Relaxed structures: I41/amd GdVO4(110) on I41/a BaAu2O4(100)

2 cells of GdVO4(110) on 1 of BaAu2O4(100), with [001] along [010]; the film is strained by +1.7% and +1.6% in the plane and −1.9% along its normal. The learned potential PET-MAD placed the film on the substrate, for up to three pairs of terminations. DFT then relaxed up to 6 Å on each side of the interface, with the rest of the substrate held and the rest of the film rigid, and the same atoms of each slab alone.

The interface (24 Au, 12 Ba, 16 Gd, 112 O and 16 V atoms), relaxed in r2SCAN+rVV10:
180
Lattice="6.4257 0 0 0 10.2838 0 0 0 53.76" pbc="T T F"
O 5.466 8.144 7.378
Au 0.123 6.53 7.576
O 0.798 4.708 7.688
O 1.872 7.398 7.944
O 4.958 0.524 8.333
Ba 0.012 2.449 8.852
Ba 3.092 5.227 8.916
Au 1.688 9.019 9.044
Au 4.797 9.006 9.029
O 1.546 0.518 9.908
O 4.62 7.167 9.912
O 2.274 3.069 10.416
O 5.418 4.618 10.41
Au 3.247 1.309 10.569
Au 6.345 6.384 10.565
O 0.832 8.162 10.736
O 4.11 9.798 10.755
O 4.973 2.109 11.198
O 1.681 5.608 11.185
Au 1.599 3.852 12.147
Ba 6.414 0.02 12.156
Au 4.821 3.851 12.157
Ba 3.202 7.702 12.18
O 1.493 2.091 13.111
O 4.706 5.622 13.111
O 5.478 8.193 13.656
O 2.265 9.804 13.656
Au 3.213 1.286 13.77
Au 0 6.427 13.77
O 4.16 3.051 13.883
O 0.948 4.662 13.883
O 4.933 0.48 14.428
O 1.72 7.233 14.428
Ba 0 2.571 15.376
Ba 3.213 5.142 15.376
Au 1.606 8.998 15.376
Au 4.819 8.998 15.376
O 1.493 0.48 16.324
O 4.706 7.233 16.324
O 2.265 3.051 16.869
O 5.478 4.662 16.869
Au 3.213 1.286 16.982
Au 0 6.427 16.982
O 0.948 8.193 17.096
O 4.16 9.804 17.096
O 4.933 2.091 17.641
O 1.72 5.622 17.641
Ba 0 0 18.589
Au 1.606 3.856 18.589
Au 4.819 3.856 18.589
Ba 3.213 7.713 18.589
O 1.493 2.091 19.537
O 4.706 5.622 19.537
O 5.478 8.193 20.082
O 2.265 9.804 20.082
Au 3.213 1.286 20.195
Au 0 6.427 20.195
O 4.16 3.051 20.309
O 0.948 4.662 20.309
O 4.933 0.48 20.854
O 1.72 7.233 20.854
Ba 6.417 2.587 21.773
Ba 3.235 5.207 21.795
Au 1.614 8.997 21.8
Au 4.824 9 21.806
O 1.504 0.497 22.697
O 4.731 7.264 22.808
O 2.332 3.123 23.169
Au 3.237 1.299 23.329
O 5.521 4.671 23.29
Au 0.02 6.444 23.455
O 1.004 8.191 23.546
O 4.128 9.801 23.505
O 4.937 2.071 24.046
O 1.712 5.652 24.157
Ba 0.013 0.023 24.907
Au 1.685 3.81 24.911
Au 4.854 3.858 24.982
Ba 3.256 7.609 25.145
O 1.734 1.951 25.476
O 4.921 5.608 25.901
O 2.221 9.884 26.557
O 4.178 3.112 26.748
Au 3.079 1.419 26.76
O 0.981 4.271 26.784
O 4.866 8.903 26.817
O 2.854 6.168 27.541
O 6.265 0.688 27.554
Gd 4.881 4.907 27.991
V 1.785 5.031 28.104
V 5.128 9.903 28.105
Gd 1.632 9.933 28.621
O 3.766 0.671 28.689
O 2.812 3.989 29.044
O 0.494 5.776 28.985
O 6.033 9.017 29.289
O 5.473 3.216 29.677
O 1.339 1.479 29.804
O 4.503 6.383 29.845
O 2.309 8.189 29.776
Gd 3.367 2.367 30.593
V 0.123 2.344 30.659
Gd 0.169 7.294 30.695
V 3.412 7.304 30.742
O 5.444 1.347 31.516
O 1.198 3.276 31.601
O 2.255 6.395 31.619
O 4.477 8.259 31.669
O 2.841 0.611 32.2
O 3.881 3.894 32.221
O 0.677 9.03 32.229
O 6.079 5.762 32.277
Gd 1.762 4.823 33.161
V 4.974 4.823 33.163
V 1.761 9.965 33.163
Gd 4.974 9.965 33.161
O 0.648 0.596 34.091
O 6.09 3.907 34.09
O 3.86 5.738 34.091
O 2.877 9.049 34.09
O 4.484 1.336 34.713
O 2.253 3.166 34.71
O 1.271 6.478 34.713
O 5.466 8.308 34.71
Gd 0.157 2.252 35.641
V 3.368 2.252 35.639
V 0.155 7.394 35.639
Gd 3.37 7.394 35.641
O 2.271 1.314 36.565
O 4.464 3.194 36.562
O 5.484 6.456 36.565
O 1.251 8.336 36.562
O 6.07 0.622 37.204
O 0.663 3.885 37.202
O 2.858 5.764 37.204
O 3.876 9.027 37.202
V 1.761 4.823 38.127
Gd 4.974 4.823 38.126
Gd 1.762 9.965 38.126
V 4.974 9.965 38.127
O 3.86 0.596 39.055
O 2.877 3.907 39.054
O 0.648 5.738 39.055
O 6.09 9.049 39.054
O 1.271 1.336 39.677
O 5.466 3.166 39.674
O 4.484 6.478 39.677
O 2.253 8.308 39.674
V 0.155 2.252 40.604
Gd 3.37 2.252 40.605
Gd 0.157 7.394 40.605
V 3.368 7.394 40.604
O 5.47 1.331 41.528
O 1.265 3.178 41.523
O 2.258 6.473 41.528
O 4.478 8.319 41.523
O 2.861 0.605 42.122
O 3.872 3.906 42.117
O 6.073 5.747 42.122
O 0.659 9.048 42.117
V 4.974 4.823 43.034
V 1.762 9.964 43.034
Gd 1.763 4.822 43.079
Gd 4.975 9.964 43.079
O 0.659 0.625 43.948
O 6.079 3.872 43.94
O 3.872 5.766 43.948
O 2.866 9.014 43.94
O 4.468 1.225 44.64
O 2.269 3.269 44.634
O 1.255 6.367 44.64
O 5.482 8.411 44.634
Gd 0.159 2.254 45.357
Gd 3.371 7.396 45.357
V 3.369 2.251 45.577
V 0.157 7.393 45.577
O 2.123 1.508 46.445
O 4.612 3.001 46.441
O 5.336 6.65 46.445
O 1.399 8.143 46.441

The strained slab of I41/amd GdVO4(110) alone (16 Gd, 64 O and 16 V atoms), relaxed in r2SCAN+rVV10:
96
Lattice="6.4257 0 0 0 10.2838 0 0 0 33.6" pbc="T T F"
O 6.206 0.456 7.173
O 0.528 4.087 7.17
O 2.993 5.598 7.173
O 3.742 9.229 7.17
V 1.761 4.84 8.047
V 4.974 9.982 8.047
Gd 4.974 4.84 8.231
Gd 1.762 9.982 8.231
O 3.883 0.713 8.99
O 2.852 3.822 8.986
O 0.671 5.855 8.991
O 6.065 8.964 8.986
O 1.262 1.321 9.696
O 5.473 3.216 9.694
O 4.475 6.463 9.696
O 2.26 8.357 9.694
V 0.155 2.269 10.604
Gd 3.368 2.269 10.577
Gd 0.155 7.411 10.578
V 3.368 7.411 10.604
O 5.49 1.349 11.53
O 1.245 3.192 11.528
O 2.277 6.491 11.53
O 4.458 8.334 11.528
O 2.86 0.625 12.156
O 3.874 3.915 12.155
O 6.073 5.767 12.156
O 0.662 9.057 12.155
Gd 1.761 4.841 13.08
V 4.974 4.84 13.082
V 1.761 9.982 13.082
Gd 4.974 9.982 13.08
O 0.647 0.613 14.01
O 6.09 3.925 14.009
O 3.86 5.755 14.01
O 2.877 9.067 14.009
O 4.484 1.354 14.632
O 2.253 3.183 14.629
O 1.271 6.495 14.632
O 5.466 8.325 14.629
Gd 0.157 2.269 15.56
V 3.368 2.27 15.559
V 0.155 7.412 15.559
Gd 3.37 7.411 15.56
O 2.271 1.331 16.484
O 4.464 3.211 16.481
O 5.483 6.473 16.484
O 1.251 8.353 16.481
O 6.07 0.64 17.123
O 0.662 3.903 17.121
O 2.857 5.782 17.123
O 3.875 9.044 17.121
V 1.761 4.84 18.046
Gd 4.974 4.841 18.045
Gd 1.761 9.982 18.045
V 4.974 9.982 18.046
O 3.86 0.613 18.974
O 2.877 3.925 18.973
O 0.647 5.755 18.974
O 6.09 9.067 18.973
O 1.271 1.354 19.596
O 5.466 3.183 19.593
O 4.484 6.495 19.596
O 2.253 8.325 19.593
V 0.155 2.27 20.523
Gd 3.37 2.269 20.524
Gd 0.157 7.411 20.524
V 3.368 7.412 20.523
O 5.47 1.349 21.447
O 1.265 3.195 21.442
O 2.257 6.491 21.447
O 4.478 8.337 21.442
O 2.86 0.623 22.041
O 3.872 3.924 22.036
O 6.073 5.765 22.041
O 0.659 9.066 22.036
Gd 1.762 4.839 22.998
V 4.974 4.84 22.953
V 1.761 9.982 22.953
Gd 4.975 9.981 22.998
O 0.659 0.642 23.867
O 6.079 3.89 23.86
O 3.872 5.784 23.867
O 2.866 9.032 23.86
O 4.468 1.242 24.559
O 2.269 3.287 24.553
O 1.255 6.384 24.559
O 5.482 8.428 24.553
Gd 0.158 2.272 25.276
Gd 3.371 7.414 25.276
V 3.369 2.268 25.496
V 0.156 7.41 25.496
O 2.123 1.525 26.364
O 4.612 3.019 26.36
O 5.336 6.667 26.364
O 1.399 8.161 26.36

The interface (24 Au, 12 Ba, 16 Gd, 112 O and 16 V atoms), relaxed in r2SCAN+rVV10:
180
Lattice="6.4257 0 0 0 10.2838 0 0 0 53.76" pbc="T T F"
O 5.114 4.581 7.311
O 4.985 7.462 7.371
O 1.276 4.585 7.511
Au 6.399 6.024 7.469
O 1.468 7.353 7.716
Ba 0.039 2.797 8.673
Ba 3.25 5.447 8.662
Au 4.605 8.67 8.846
Au 1.486 8.953 8.83
O 1.506 0.543 9.614
O 4.76 7.201 10.207
O 2.24 3.084 10.332
Au 3.197 1.329 10.365
O 5.594 4.653 10.441
O 4.191 9.871 10.439
Au 0.085 6.41 10.62
O 0.965 8.213 10.681
O 4.912 2.128 11.072
O 1.821 5.617 11.172
Ba 6.399 0.077 11.996
Au 1.644 3.854 12.087
Au 4.827 3.856 12.091
Ba 3.196 7.759 12.174
O 1.493 2.091 13.044
O 4.706 5.622 13.044
O 5.478 8.193 13.589
O 2.265 9.804 13.589
Au 3.213 1.286 13.703
Au 0 6.427 13.703
O 4.16 3.051 13.817
O 0.948 4.662 13.817
O 4.933 0.48 14.362
O 1.72 7.233 14.362
Ba 0 2.571 15.309
Ba 3.213 5.142 15.309
Au 1.606 8.998 15.309
Au 4.819 8.998 15.309
O 1.493 0.48 16.257
O 4.706 7.233 16.257
O 2.265 3.051 16.802
O 5.478 4.662 16.802
Au 3.213 1.286 16.916
Au 0 6.427 16.916
O 0.948 8.193 17.03
O 4.16 9.804 17.03
O 4.933 2.091 17.575
O 1.72 5.622 17.575
Ba 0 0 18.522
Au 1.606 3.856 18.522
Au 4.819 3.856 18.522
Ba 3.213 7.713 18.522
O 1.493 2.091 19.47
O 4.706 5.622 19.47
O 5.478 8.193 20.015
O 2.265 9.804 20.015
Au 3.213 1.286 20.129
Au 0 6.427 20.129
O 4.16 3.051 20.242
O 0.948 4.662 20.242
O 4.933 0.48 20.788
O 1.72 7.233 20.788
Ba 0.008 2.606 21.709
Au 1.561 9.01 21.717
Au 4.782 8.999 21.731
Ba 3.242 5.158 21.75
O 1.412 0.5 22.644
O 4.651 7.263 22.752
Au 3.129 1.302 23.295
O 2.325 3.113 23.251
O 5.443 4.701 23.405
Au 6.377 6.465 23.401
O 0.848 8.246 23.428
O 4.038 9.805 23.396
O 4.827 2.138 23.82
O 1.686 5.655 23.934
Au 1.6 3.929 24.94
Ba 3.004 7.84 24.944
Ba 6.284 0.128 24.979
Au 5.263 3.626 25.079
O 1.575 2.337 26.203
O 0.205 4.672 26.242
Au 3.11 0.987 26.425
O 1.818 9.83 26.412
O 4.387 9.829 26.552
O 4.804 2.446 26.689
O 0.024 8.401 26.86
O 3.185 4.604 27.376
O 2.606 7.397 27.498
V 4.247 3.542 28.046
V 1.378 8.438 27.998
Gd 1.164 3.572 28.145
Gd 4.614 8.522 28.318
O 5.526 4.321 28.903
O 3.249 2.59 29.026
O 2.344 9.555 28.984
O 0.286 7.728 29.233
O 0.685 1.828 29.593
O 1.697 5.099 29.735
O 4.943 10.275 29.675
O 4.014 6.888 29.81
Gd 2.817 0.828 30.56
V 6.058 0.913 30.589
Gd 6.08 6.017 30.62
V 2.849 5.979 30.666
O 4.952 1.833 31.5
O 3.936 5 31.532
O 0.732 10.27 31.516
O 1.784 6.881 31.637
O 2.311 2.493 32.158
O 0.134 4.364 32.178
O 5.561 7.635 32.194
O 3.358 9.504 32.157
V 1.237 3.433 33.096
Gd 4.45 3.433 33.095
Gd 1.238 8.575 33.095
V 4.45 8.575 33.096
O 0.123 2.518 34.024
O 2.353 4.348 34.023
O 3.336 7.66 34.024
O 5.566 9.49 34.023
O 3.96 1.778 34.647
O 4.942 5.09 34.644
O 0.747 6.92 34.647
O 1.729 10.232 34.644
V 2.844 0.861 35.573
Gd 6.059 0.862 35.575
Gd 2.846 6.004 35.575
V 6.057 6.003 35.573
O 1.747 1.8 36.498
O 0.727 5.062 36.495
O 4.96 6.942 36.498
O 3.94 10.204 36.495
O 5.546 2.492 37.137
O 3.351 4.371 37.136
O 2.333 7.633 37.137
O 0.139 9.512 37.136
Gd 1.238 3.433 38.059
V 4.45 3.433 38.06
V 1.237 8.575 38.06
Gd 4.45 8.575 38.059
O 3.336 2.518 38.988
O 5.566 4.348 38.987
O 0.123 7.66 38.988
O 2.353 9.49 38.987
O 0.747 1.778 39.611
O 1.729 5.09 39.608
O 3.96 6.92 39.611
O 4.942 10.232 39.608
Gd 2.846 0.862 40.539
V 6.057 0.861 40.537
V 2.844 6.003 40.537
Gd 6.059 6.004 40.539
O 4.946 1.782 41.461
O 3.954 5.078 41.456
O 1.733 6.924 41.461
O 0.741 10.22 41.456
O 2.336 2.509 42.055
O 0.135 4.349 42.05
O 5.549 7.651 42.055
O 3.348 9.491 42.05
V 1.237 3.433 42.967
Gd 4.451 3.434 43.013
Gd 1.238 8.576 43.013
V 4.45 8.575 42.967
O 0.135 2.489 43.882
O 2.342 4.383 43.874
O 3.348 7.631 43.882
O 5.555 9.525 43.874
O 3.944 1.889 44.574
O 4.958 4.987 44.567
O 0.731 7.031 44.574
O 1.745 10.129 44.567
Gd 6.06 0.86 45.291
Gd 2.847 6.001 45.291
V 2.845 0.863 45.511
V 6.058 6.005 45.511
O 4.088 0.113 46.375
O 1.599 1.606 46.379
O 0.875 5.254 46.375
O 4.812 6.748 46.379

The interface (24 Au, 12 Ba, 16 Gd, 112 O and 16 V atoms), relaxed in r2SCAN+rVV10:
180
Lattice="6.4257 0 0 0 10.2838 0 0 0 53.76" pbc="T T F"
O 4.452 7.685 7.119
Au 6.336 7.292 7.215
O 1.668 10.254 7.243
O 4.469 0.337 7.844
O 1.77 7.362 7.795
Ba 0.026 1.731 8.126
Ba 3.274 5.44 8.606
Au 4.47 8.9 8.736
Au 1.531 9.106 8.778
O 4.625 7.196 9.844
O 1.466 0.506 9.854
O 2.293 3.102 10.072
O 5.466 4.655 10.088
Au 3.233 1.344 10.268
Au 6.412 6.408 10.293
O 0.967 8.143 10.486
O 4.171 9.866 10.469
O 4.982 2.147 10.787
O 1.736 5.592 10.833
Au 1.608 3.85 11.81
Au 4.839 3.859 11.812
Ba 6.383 0.005 11.902
Ba 3.171 7.732 11.926
O 1.493 2.091 12.799
O 4.706 5.622 12.799
O 5.478 8.193 13.344
O 2.265 9.804 13.344
Au 3.213 1.286 13.458
Au 0 6.427 13.458
O 4.16 3.051 13.572
O 0.948 4.662 13.572
O 4.933 0.48 14.117
O 1.72 7.233 14.117
Ba 0 2.571 15.064
Ba 3.213 5.142 15.064
Au 1.606 8.998 15.064
Au 4.819 8.998 15.064
O 1.493 0.48 16.012
O 4.706 7.233 16.012
O 2.265 3.051 16.557
O 5.478 4.662 16.557
Au 3.213 1.286 16.671
Au 0 6.427 16.671
O 0.948 8.193 16.785
O 4.16 9.804 16.785
O 4.933 2.091 17.33
O 1.72 5.622 17.33
Ba 0 0 18.277
Au 1.606 3.856 18.277
Au 4.819 3.856 18.277
Ba 3.213 7.713 18.277
O 1.493 2.091 19.225
O 4.706 5.622 19.225
O 5.478 8.193 19.77
O 2.265 9.804 19.77
Au 3.213 1.286 19.884
Au 0 6.427 19.884
O 4.16 3.051 19.997
O 0.948 4.662 19.997
O 4.933 0.48 20.543
O 1.72 7.233 20.543
Ba 0.052 2.578 21.366
Ba 3.229 5.167 21.467
Au 1.619 8.984 21.522
Au 4.82 9.002 21.519
O 1.488 0.452 22.479
O 4.701 7.287 22.537
O 5.486 4.71 22.81
O 2.194 3.005 22.965
Au 3.21 1.272 23.052
Au 0.01 6.465 23.075
O 4.168 9.811 23.232
O 0.982 8.203 23.277
O 5 2.081 23.425
O 1.753 5.623 23.609
Au 5.152 3.753 24.533
Ba 6.413 0.231 24.63
Au 1.669 3.944 24.682
O 5.092 5.463 25.338
Ba 3.063 7.097 25.277
O 1.467 2.209 25.722
O 5.219 2.476 26.043
Au 3.341 2.134 26.18
O 1.491 5.082 26.267
O 6.312 0.24 27.293
O 2.402 9.143 27.387
O 5.546 4.209 27.688
O 3.461 6.142 27.734
V 1.197 9.979 28.271
Gd 1.215 4.98 28.443
Gd 4.367 10.124 28.533
V 4.449 5.077 28.577
O 2.238 0.796 29.141
O 3.223 4.039 29.332
O 0.206 9.082 29.337
O 5.649 5.942 29.504
O 4.865 1.45 29.951
O 0.681 3.277 29.954
O 1.772 6.649 30.013
O 3.973 8.523 30.013
Gd 2.773 2.406 30.846
V 6.007 2.375 30.879
V 2.851 7.573 30.928
Gd 6.084 7.556 30.965
O 0.685 1.447 31.796
O 4.936 3.327 31.799
O 3.93 6.636 31.858
O 1.749 8.484 31.865
O 3.341 0.762 32.454
O 2.302 4.04 32.459
O 0.114 5.912 32.499
O 5.541 9.196 32.49
V 1.218 4.977 33.397
Gd 4.431 4.977 33.396
Gd 1.219 10.119 33.396
V 4.431 10.119 33.397
O 5.547 0.751 34.325
O 0.104 4.062 34.325
O 2.334 5.893 34.325
O 3.317 9.204 34.325
O 1.71 1.493 34.945
O 3.941 3.322 34.948
O 4.923 6.635 34.945
O 0.728 8.464 34.948
V 2.825 2.406 35.874
Gd 6.04 2.406 35.876
Gd 2.827 7.548 35.876
V 6.038 7.548 35.874
O 3.921 1.465 36.797
O 1.728 3.345 36.8
O 0.708 6.606 36.797
O 4.941 8.486 36.8
O 0.12 0.773 37.437
O 5.527 4.036 37.439
O 3.332 5.915 37.437
O 2.314 9.178 37.439
Gd 1.219 4.977 38.361
V 4.431 4.977 38.362
V 1.218 10.119 38.362
Gd 4.431 10.119 38.361
O 2.334 0.751 39.289
O 3.317 4.062 39.29
O 5.547 5.893 39.289
O 0.104 9.204 39.29
O 4.923 1.493 39.909
O 0.728 3.322 39.912
O 1.71 6.635 39.909
O 3.941 8.464 39.912
Gd 2.827 2.406 40.84
V 6.038 2.406 40.839
V 2.825 7.548 40.839
Gd 6.04 7.548 40.84
O 0.722 1.481 41.758
O 4.927 3.327 41.763
O 3.935 6.623 41.758
O 1.714 8.469 41.763
O 3.329 0.752 42.352
O 2.317 4.053 42.357
O 0.116 5.894 42.352
O 5.53 9.195 42.357
V 1.218 4.978 43.269
Gd 4.432 4.978 43.314
Gd 1.22 10.12 43.314
V 4.431 10.12 43.269
O 5.536 0.786 44.175
O 0.116 4.034 44.183
O 2.323 5.928 44.175
O 3.329 9.176 44.183
O 1.726 1.389 44.869
O 3.925 3.434 44.875
O 4.939 6.531 44.869
O 0.712 8.576 44.875
Gd 6.041 2.404 45.592
Gd 2.828 7.546 45.592
V 2.826 2.408 45.812
V 6.039 7.55 45.812
O 4.069 1.657 46.676
O 1.58 3.151 46.68
O 0.856 6.799 46.676
O 4.793 8.293 46.68

The slab of I41/a BaAu2O4(100) alone (24 Au, 12 Ba and 48 O atoms), relaxed in r2SCAN+rVV10:
84
Lattice="6.4257 0 0 0 10.2838 0 0 0 33.6" pbc="T T F"
Au 6.336 7.292 7.349
O 4.452 7.685 7.253
O 1.668 10.254 7.377
O 1.77 7.362 7.929
O 4.469 0.337 7.978
Ba 0.026 1.731 8.26
Ba 3.274 5.44 8.74
Au 4.47 8.9 8.87
Au 1.531 9.106 8.912
O 1.466 0.506 9.988
O 4.625 7.196 9.979
O 2.293 3.102 10.206
O 5.466 4.655 10.222
Au 3.233 1.344 10.403
Au 6.412 6.408 10.428
O 0.967 8.143 10.62
O 4.171 9.866 10.603
O 4.982 2.147 10.922
O 1.736 5.592 10.968
Au 1.608 3.85 11.945
Au 4.839 3.859 11.946
Ba 6.383 0.005 12.036
Ba 3.171 7.732 12.061
O 1.493 2.091 12.933
O 4.706 5.622 12.933
O 5.478 8.193 13.479
O 2.265 9.804 13.479
Au 3.213 1.286 13.592
Au 0 6.427 13.592
O 4.16 3.051 13.706
O 0.948 4.662 13.706
O 4.933 0.48 14.251
O 1.72 7.233 14.251
Ba 0 2.571 15.199
Ba 3.213 5.142 15.199
Au 1.606 8.998 15.199
Au 4.819 8.998 15.199
O 1.493 0.48 16.146
O 4.706 7.233 16.146
O 2.265 3.051 16.691
O 5.478 4.662 16.691
Au 3.213 1.286 16.805
Au 0 6.427 16.805
O 0.948 8.193 16.919
O 4.16 9.804 16.919
O 4.933 2.091 17.464
O 1.72 5.622 17.464
Ba 0 0 18.412
Au 1.606 3.856 18.412
Au 4.819 3.856 18.412
Ba 3.213 7.713 18.412
O 1.493 2.091 19.359
O 4.706 5.622 19.359
O 5.478 8.193 19.904
O 2.265 9.804 19.904
Au 3.213 1.286 20.018
Au 0 6.427 20.018
O 4.16 3.051 20.132
O 0.948 4.662 20.132
O 4.933 0.48 20.677
O 1.72 7.233 20.677
Ba 0.037 2.588 21.526
Ba 3.252 5.129 21.521
Au 1.614 8.989 21.659
Au 4.815 9.004 21.658
O 1.487 0.444 22.655
O 4.666 7.288 22.683
O 2.228 2.987 23.04
O 5.424 4.729 23.029
Au 3.23 1.266 23.203
Au 6.409 6.469 23.2
O 0.972 8.206 23.41
O 4.195 9.803 23.398
O 5.024 2.075 23.633
O 1.747 5.612 23.576
Au 1.688 3.984 24.725
Ba 6.384 0.296 24.823
Au 5.16 3.761 24.769
Ba 3.19 7.101 25.024
O 5.038 5.464 25.639
O 1.462 2.261 25.761
O 1.592 5.21 26.181
Au 3.31 2.177 26.32
O 5.213 2.46 26.318
